Relaxed surfaces of Tl4K4Al6Si6O24FCl (P23)

Miller indices refer to the conventional cell with roughly a = 9.3 Å. A slab's termination, or an adsorbate's site, needn't be the most stable one. Unless it was free, the lattice is the bulk crystal's, which may come from another functional.

A (110) slab (12 Al, 2 Cl, 2 F, 8 K, 48 O, 12 Si and 8 Tl atoms), relaxed in r2SCAN with the first 32 atoms held:
92
Lattice="9.2728 0 0 0 13.1138 0 0 0 28.6738" pbc="T T F"
Tl 1.527 0 12.178
O 3.306 2.44 12.223
O 7.94 4.131 12.213
O 7.853 9.044 12.152
O 3.22 10.613 12.162
O 4.423 0.062 12.391
O 9.042 6.495 12.395
Si 4.636 1.641 12.696
Si 0 4.919 12.699
Al 0 8.195 12.699
Al 4.636 11.473 12.696
F 0 0 14.337
O 4.85 1.946 14.275
Tl 7.746 2.159 14.337
K 2.921 4.131 14.337
O 0.231 4.615 14.275
Cl 4.636 6.557 14.337
K 2.921 8.983 14.337
Tl 7.746 10.955 14.337
O 0.231 8.499 14.398
O 4.85 11.167 14.398
Al 4.636 1.64 15.977
Al 0 4.919 15.975
Si 0 8.195 15.975
Si 4.636 11.473 15.977
O 9.042 6.618 16.279
O 4.423 13.052 16.283
Tl 1.527 0 16.496
O 3.22 2.501 16.512
O 7.853 4.07 16.522
O 7.94 8.982 16.46
O 3.306 10.674 16.45
Tl 7.411 2.76 7.078
Tl 6.556 6.311 7.23
F 8.49 4.899 7.256
K 1.934 3.881 7.401
O 0.248 2.01 7.846
O 4.86 4.79 7.839
Si 9.244 1.678 9.379
Si 4.585 4.849 9.416
O 8.94 0.053 9.586
O 7.84 2.385 9.847
O 3.22 4.039 9.8
O 4.248 6.433 9.843
O 3.239 9.111 9.938
O 7.811 10.577 9.93
Al 9.19 11.538 9.866
Al 4.545 8.07 9.966
Tl 1.305 6.449 10.095
K 6.196 0.054 10.179
O 1.425 10.914 10.226
O 5.878 4.454 10.304
O 6.103 8.604 10.279
O 1.206 2.064 10.357
Al 2.296 3.235 11.056
Al 6.935 3.284 11.055
Si 2.324 9.847 11.064
Si 6.935 9.779 11.059
O 5.957 10.886 11.698
O 5.937 2.088 11.834
O 1.326 4.498 11.823
O 1.403 8.707 11.756
K 6.418 6.408 12.138
O 1.463 4.338 16.647
O 1.361 8.71 16.608
O 6.118 2.163 16.71
O 6.034 11.015 16.674
K 6.468 6.719 16.994
Si 2.295 3.316 17.572
Si 6.932 3.256 17.59
Al 2.248 9.846 17.553
Al 6.961 9.878 17.685
O 1.182 11.152 18.016
O 1.303 2.278 18.311
O 5.972 4.338 18.324
O 5.832 8.838 18.494
O 3.152 8.879 18.631
O 7.779 2.399 18.686
O 3.133 4.146 18.668
K 6.272 13.018 18.702
O 7.947 10.798 18.764
Al 9.222 1.528 18.931
Al 4.524 5.052 18.875
O 4.582 6.694 19.157
Si 0.126 11.355 19.267
O 9.12 13.017 19.328
Si 4.526 8.361 19.375
Cl 3.738 0.648 19.849
O 0.772 10.708 20.563
Tl 1.675 8.376 20.795
O 4.331 8.814 20.878
K 3.303 11.26 21.3

A (110) slab (12 Al, 2 Cl, 2 F, 8 K, 48 O, 12 Si and 8 Tl atoms), relaxed in r2SCAN with the first 34 atoms held:
92
Lattice="9.2728 0 0 0 13.1138 0 0 0 27.0974" pbc="T T F"
Si 4.636 1.641 11.058
Si 0 4.919 11.061
Al 0 8.195 11.061
Al 4.636 11.473 11.059
O 4.85 1.946 12.638
O 0.231 4.615 12.638
F 0 0 12.699
Tl 7.746 2.159 12.699
K 2.921 4.131 12.699
Cl 4.636 6.557 12.699
K 2.921 8.983 12.699
Tl 7.746 10.955 12.699
O 0.231 8.499 12.76
O 4.85 11.167 12.761
Al 4.636 1.64 14.339
Al 0 4.919 14.337
Si 0 8.195 14.337
Si 4.636 11.473 14.34
O 9.042 6.618 14.641
O 4.423 13.052 14.645
O 7.94 8.982 14.823
O 3.306 10.674 14.812
Tl 1.527 0 14.858
O 3.22 2.501 14.874
O 7.853 4.07 14.884
K 6.352 6.557 15.125
O 1.333 8.68 15.125
O 5.966 11 15.139
O 6.053 2.175 15.2
O 1.42 4.372 15.186
Si 2.32 3.278 15.977
Si 6.953 3.278 15.977
Al 2.32 9.835 15.977
Al 6.953 9.835 15.977
Si 4.578 4.842 7.74
O 8.922 0.072 7.809
Si 9.208 1.709 7.759
O 4.256 6.476 7.971
O 3.198 4.133 8.248
Al 4.512 8.115 8.205
Al 9.173 11.572 8.201
O 7.817 2.368 8.251
Tl 1.39 6.307 8.311
O 3.171 9.12 8.26
O 7.782 10.624 8.27
K 6.137 0.102 8.436
O 6.034 8.679 8.628
O 1.388 10.964 8.644
O 1.196 2.021 8.733
O 5.852 4.514 8.696
Al 2.279 3.22 9.41
Al 6.909 3.316 9.401
Si 6.924 9.81 9.397
Si 2.293 9.857 9.417
O 6.004 10.918 10.117
O 5.928 2.128 10.217
O 1.327 4.449 10.233
O 1.406 8.736 10.163
K 6.429 6.483 10.416
O 7.862 9.031 10.446
O 7.945 4.157 10.525
O 3.223 10.607 10.495
O 3.27 2.393 10.58
O 4.443 0.058 10.715
O 9.074 6.498 10.724
Tl 1.583 0.094 10.803
O 6.042 4.426 16.613
O 1.279 11.085 16.647
O 5.937 8.618 16.686
O 1.388 2.212 16.781
O 7.781 2.422 17.048
K 6.294 13.073 17.038
O 3.246 4.069 17.096
O 3.287 8.942 17.12
O 7.897 10.789 17.078
Tl 1.397 6.451 17.318
O 4.468 6.607 17.583
O 9.105 13.089 17.562
Al 9.256 1.707 17.721
Al 4.746 4.88 17.677
Si 4.676 8.245 17.678
Si 0.025 11.449 17.665
F 8.534 5.42 18.459
Tl 7.373 3.663 19.141
O 4.99 8.831 19.14
O 0.263 10.857 19.126
Cl 4.229 0.128 19.168
O 5.389 4.199 19.21
O 9.1 2.52 19.302
K 2.786 2.671 19.481
Tl 7.402 9.268 19.476
K 2.887 10.534 19.465

A (111) slab (12 Al, 2 Cl, 2 F, 8 K, 48 O, 12 Si and 8 Tl atoms), relaxed in r2SCAN with the first 38 atoms held:
92
Lattice="13.1138 0 0 6.5569 11.3568 0 0 0 26.167" pbc="T T F"
O 13.175 4.719 11.231
O 10.613 8.944 11.231
O 15.553 9.051 11.231
Al 11.476 4.731 11.613
Si 14.752 4.731 11.613
Si 9.835 7.573 11.613
Al 16.392 7.573 11.613
Al 11.473 10.41 11.613
Si 14.754 10.41 11.613
O 15.237 6.274 11.739
O 10.929 6.381 11.739
O 13.175 10.059 11.739
Tl 4.398 2.539 12.069
Tl 8.716 2.539 12.069
Tl 6.557 6.279 12.069
F 6.557 3.786 12.95
O 15.056 4.009 13.033
O 9.058 7.67 13.033
O 15.227 11.034 13.033
O 11.171 3.938 13.134
O 17.231 7.706 13.134
O 10.939 11.07 13.134
K 0 0 13.244
O 2.487 1.365 13.915
O 10.688 1.471 13.915
O 6.495 8.52 13.915
Si 11.476 2.84 14.288
Al 14.752 2.84 14.288
Al 8.197 8.518 14.288
Si 18.03 8.518 14.288
Si 9.835 11.355 14.288
Al 16.392 11.355 14.288
O 13.052 2.476 14.403
O 17.557 10.066 14.403
O 8.732 10.172 14.403
K 10.688 6.171 14.637
K 15.539 6.171 14.637
K 13.114 10.372 14.637
K 6.557 3.786 7.433
O 3.678 0.456 7.947
O 10.88 2.957 7.947
O 5.113 7.944 7.947
O 6.346 0.916 8.423
O 9.147 5.038 8.423
O 4.177 5.403 8.423
Si 4.758 1.001 8.922
Si 9.868 3.62 8.922
Si 5.045 6.736 8.922
K 13.112 2.73 9.031
K 8.922 9.994 9.031
K 17.308 9.99 9.031
O 4.644 2.669 9.155
O 8.48 2.687 9.155
O 6.546 6.001 9.155
Al 7.754 1.177 9.294
Al 3.699 4.053 9.294
Al 8.217 6.127 9.294
Cl 0 0 10.264
O 8.471 0.092 10.371
O 4.717 0.342 10.435
O 10.459 3.914 10.435
O 2.401 3.975 10.371
O 4.495 7.101 10.435
O 8.799 7.29 10.371
Tl 13.114 7.571 10.602
Cl 13.114 7.571 13.895
Tl 6.557 3.786 15.554
O 4.137 0.129 15.68
O 8.817 0.21 15.668
O 10.933 3.518 15.68
O 2.33 3.616 15.668
O 8.523 7.531 15.668
O 4.6 7.709 15.68
Al 5.026 1.145 16.701
Al 9.609 3.78 16.701
Al 5.035 6.432 16.701
O 8.497 2.542 16.94
O 4.51 2.727 16.94
O 6.663 6.087 16.94
O 6.634 0.724 16.97
Si 8.294 0.887 17.049
Si 3.178 3.731 17.049
O 3.867 5.25 16.97
O 9.17 5.383 16.97
Si 8.199 6.739 17.049
F 0 0 18.063
Tl 13.265 2.558 18.218
Tl 8.697 9.947 18.218
Tl 17.379 10.208 18.218
O 9.018 0.308 18.321
O 2.314 3.393 18.321
O 8.338 7.656 18.321

A (211) slab (18 Al, 3 Cl, 3 F, 12 K, 72 O, 18 Si and 12 Tl atoms), relaxed in r2SCAN with the first 46 atoms held:
138
Lattice="13.1138 0 0 0 16.061 0 0 0 27.9398" pbc="T T F"
K 2.426 1.687 12.479
K 10.688 1.687 12.479
O 6.495 4.143 12.582
O 2.113 6.806 12.589
Tl 2.159 9.826 12.633
Tl 10.955 9.826 12.633
O 6.618 12.16 12.57
O 10.99 14.85 12.583
Tl 6.557 15.18 12.587
O 10.939 6.806 12.695
O 2.185 14.85 12.689
Si 4.916 4.016 12.933
Al 8.197 4.016 12.933
K 6.557 7.04 12.895
Al 4.919 12.045 12.934
Si 8.195 12.045 12.934
O 4.443 5.437 13.557
O 8.732 5.537 13.593
O 8.68 13.457 13.568
O 4.372 13.558 13.603
Cl 0 2.677 13.88
K 0 5.648 13.88
Al 3.278 6.691 13.878
Si 9.835 6.691 13.878
F 0 10.707 13.88
Tl 0 13.352 13.88
Si 3.278 14.724 13.881
Al 9.835 14.724 13.881
O 4.056 0.083 13.979
O 8.997 0.183 14.014
O 4.611 2.85 14.019
O 9.044 8.104 13.982
O 4.131 8.204 14.018
O 8.499 10.891 14.033
O 8.503 2.75 14.09
O 4.615 10.79 14.104
O 6.618 0.964 14.829
Al 4.916 1.337 14.827
Si 8.197 1.337 14.827
O 6.495 8.988 14.813
Si 4.919 9.37 14.825
Al 8.195 9.37 14.826
O 10.627 6.318 15.245
O 2.501 14.342 15.253
O 2.426 6.318 15.351
O 10.674 14.342 15.359
O 10.63 8.778 7.887
O 2.713 0.341 8.055
K 9.005 6.843 8.27
Tl 4.573 14.939 8.418
O 0.266 1.533 8.551
Tl 12.94 4.837 8.721
O 9.01 3.915 8.844
O 13.072 9.665 8.773
K 0.185 12.51 8.778
Tl 8.904 15.738 8.811
O 4.521 12.454 8.984
Si 1.808 1.14 9.061
Si 11.46 9.346 9.07
O 2.389 2.634 9.528
Al 1.458 9.51 9.509
Al 12.068 1.509 9.6
O 2.33 10.95 9.6
O 11.004 10.892 9.586
Tl 6.955 3.093 9.731
O 11.266 2.954 9.988
Cl 6.7 7.833 9.953
K 6.34 10.799 10.018
Si 3.376 12.184 10.048
Si 9.971 4.043 10.105
O 10.72 5.51 10.109
O 2.376 5.496 10.189
O 2.412 13.503 10.169
O 10.57 13.696 10.188
O 11.334 0.123 10.28
Al 3.052 3.957 10.308
O 1.935 8.078 10.261
O 11.414 8.401 10.425
Al 10.167 12.057 10.432
O 1.538 0.314 10.455
F 7.983 0.827 10.485
O 0.072 6.288 11.006
Si 1.644 6.682 11.045
O 13.008 14.199 10.976
Al 11.486 6.777 11.058
Al 1.582 14.732 11.072
Si 11.501 14.739 11.061
O 9.174 3.71 11.48
O 3.984 11.681 11.488
O 8.913 11.709 11.489
O 4.104 3.64 11.565
Tl 12.83 9.467 16.002
O 4.343 9.527 16.334
K 4.251 12.478 16.332
O 8.697 1.431 16.363
O 4.274 1.644 16.406
O 8.869 9.536 16.425
O 13.07 14.846 16.367
O 0.055 6.499 16.465
Tl 4.573 4.152 16.684
Si 1.639 6.597 16.744
O 0.278 11.807 16.75
K 8.87 12.382 16.678
Al 1.673 14.745 16.743
Si 11.497 14.654 16.729
K 0.038 1.567 16.782
Tl 8.542 4.756 16.846
Al 11.431 6.548 16.773
O 2.182 0.238 17.26
O 2.031 8.061 17.342
Al 3 9.425 17.344
O 10.99 0.003 17.364
Al 9.985 1.35 17.429
O 10.937 8.073 17.42
O 10.905 10.657 17.648
Si 3.352 1.279 17.736
O 10.925 5.209 17.737
Si 9.92 9.328 17.681
O 11.198 13.446 17.745
O 2.104 5.498 17.845
O 2.521 2.741 17.908
O 2.105 13.451 17.862
O 2.488 10.876 18.019
Al 12.011 11.935 17.982
Si 1.331 12.034 18.019
O 10.58 2.695 18.196
Cl 6.388 12.952 18.213
Al 1.465 3.989 18.274
F 7.854 6.468 18.346
O 12.959 3.673 18.49
Tl 6.908 8.686 18.627
Si 11.361 4.029 18.819
O 4.152 0.863 19
O 9.114 9.164 19.041
O 0.208 11.934 19.184
K 4.301 14.601 19.711
K 9.864 6.72 20.043
O 11.02 4.435 20.272

A (201) slab (18 Al, 3 Cl, 3 F, 12 K, 72 O, 18 Si and 12 Tl atoms), relaxed in r2SCAN with the first 72 atoms held:
138
Lattice="9.2728 0 0 0 20.7347 0 0 0 30.6317" pbc="T T F"
O 6.053 19.442 12.094
O 4.423 17.145 12.275
Si 2.32 0 12.483
Si 6.953 0 12.483
Tl 1.527 3.464 12.508
Si 4.636 5.185 12.481
Cl 4.636 10.367 12.483
Si 4.636 15.55 12.485
Tl 1.527 17.271 12.458
O 4.423 3.59 12.69
O 6.053 1.293 12.871
O 0.231 8.505 13.039
K 2.921 8.066 13.25
O 3.306 14.942 13.186
O 3.22 1.086 13.284
O 5.966 15.354 13.392
Al 4.636 2.072 13.519
Si 0 12.439 13.519
O 1.42 19.948 13.579
O 7.94 13.34 13.73
O 7.853 20.33 13.77
O 4.85 5.974 13.882
Tl 7.746 6.195 13.874
O 1.333 13.149 14.112
O 9.042 11.04 14.306
K 6.352 17.894 14.329
F 0 4.147 14.556
Al 0 9.331 14.555
Al 2.32 14.514 14.556
Al 6.953 14.514 14.556
Al 0 19.697 14.558
K 6.352 11.134 14.784
O 9.042 17.989 14.807
O 1.333 15.88 15
Tl 7.746 2.099 15.239
O 4.85 2.32 15.23
O 7.853 8.699 15.342
O 7.94 15.689 15.382
O 1.42 9.081 15.533
Al 4.636 6.222 15.594
Si 0 16.589 15.594
O 5.966 13.674 15.72
O 3.22 7.207 15.829
K 2.921 0.228 15.863
O 3.306 14.087 15.927
O 0.231 20.523 16.074
O 6.053 7.001 16.241
O 4.423 4.704 16.422
Si 4.636 3.109 16.632
Tl 1.527 4.83 16.605
Si 2.32 8.294 16.63
Si 6.953 8.294 16.63
Si 4.636 13.478 16.628
Cl 4.636 18.661 16.63
Tl 1.527 11.758 16.655
O 4.423 11.884 16.837
O 6.053 9.587 17.018
O 0.231 16.799 17.186
O 3.306 2.501 17.333
O 3.22 9.38 17.431
K 2.921 16.36 17.397
O 5.966 2.913 17.539
Si 0 -0.002 17.666
O 1.42 7.507 17.726
Al 4.636 10.366 17.666
O 7.94 0.899 17.877
O 7.853 7.889 17.917
O 4.85 14.268 18.029
Tl 7.746 14.489 18.02
O 1.333 0.708 18.259
K 6.352 5.453 18.475
O 9.042 19.334 18.453
O 9.209 2.287 9.161
O 7.924 4.801 9.6
Si 9.144 3.752 9.88
O 1.289 4.577 9.905
K 6.089 2.783 10.479
Al 9.147 1.397 10.737
O 1.427 7.68 10.773
Al 1.748 5.939 10.895
Al 7.536 5.951 10.853
O 7.862 7.691 10.923
O 4.896 14.768 11.105
O 7.799 0.399 11.163
Tl 7.643 13.964 11.213
O 1.351 0.807 11.448
O 8.758 3.07 11.375
K 2.911 12.746 11.438
O 6.028 5.426 11.605
Si 0.049 7.703 11.636
O 3.22 19.702 11.618
O 3.3 5.759 11.709
Al 4.568 18.737 11.816
O 0.052 5.984 11.853
O 0.156 12.322 11.917
F 8.976 15.753 11.947
Al 9.212 7.006 18.337
Al 2.334 2.08 18.718
Al 6.961 2.088 18.701
Al 0.032 17.638 18.689
K 6.437 19.515 18.784
O 1.311 3.434 19.11
O 9.084 5.591 19.2
O 4.71 10.621 19.392
O 7.894 3.317 19.491
O 7.919 16.919 19.498
O 5.926 1.16 19.727
Al 4.586 14.523 19.728
O 1.464 17.487 19.667
Si 0.017 4.071 19.9
O 3.276 15.642 19.943
O 3.27 1.466 20.077
K 2.997 8.517 20.145
O 6.044 15.272 20.339
O 4.326 13.052 20.575
Si 4.159 11.434 20.718
Si 2.417 16.737 20.738
Tl 1.576 20.258 20.728
Si 4.736 1.208 20.824
Si 7.028 16.466 20.773
Cl 4.703 6.133 20.912
O 2.549 11.097 20.876
Tl 6.795 9.607 20.991
Tl 1.124 12.724 20.981
F 8.317 11.669 21.214
O 6.231 17.798 21.3
O 4.656 20.343 21.328
O 3.341 17.874 21.441
O 0.211 4.144 21.46
Al 4.802 18.687 21.469
K 2.803 3.848 21.822
O 5.079 10.918 21.93
O 1.57 16.074 21.944
O 4.954 2.253 21.987
O 7.962 15.819 21.952
Al 0.221 15.099 22.158
Tl 6.874 3.858 22.273
K 6.459 13.098 22.289
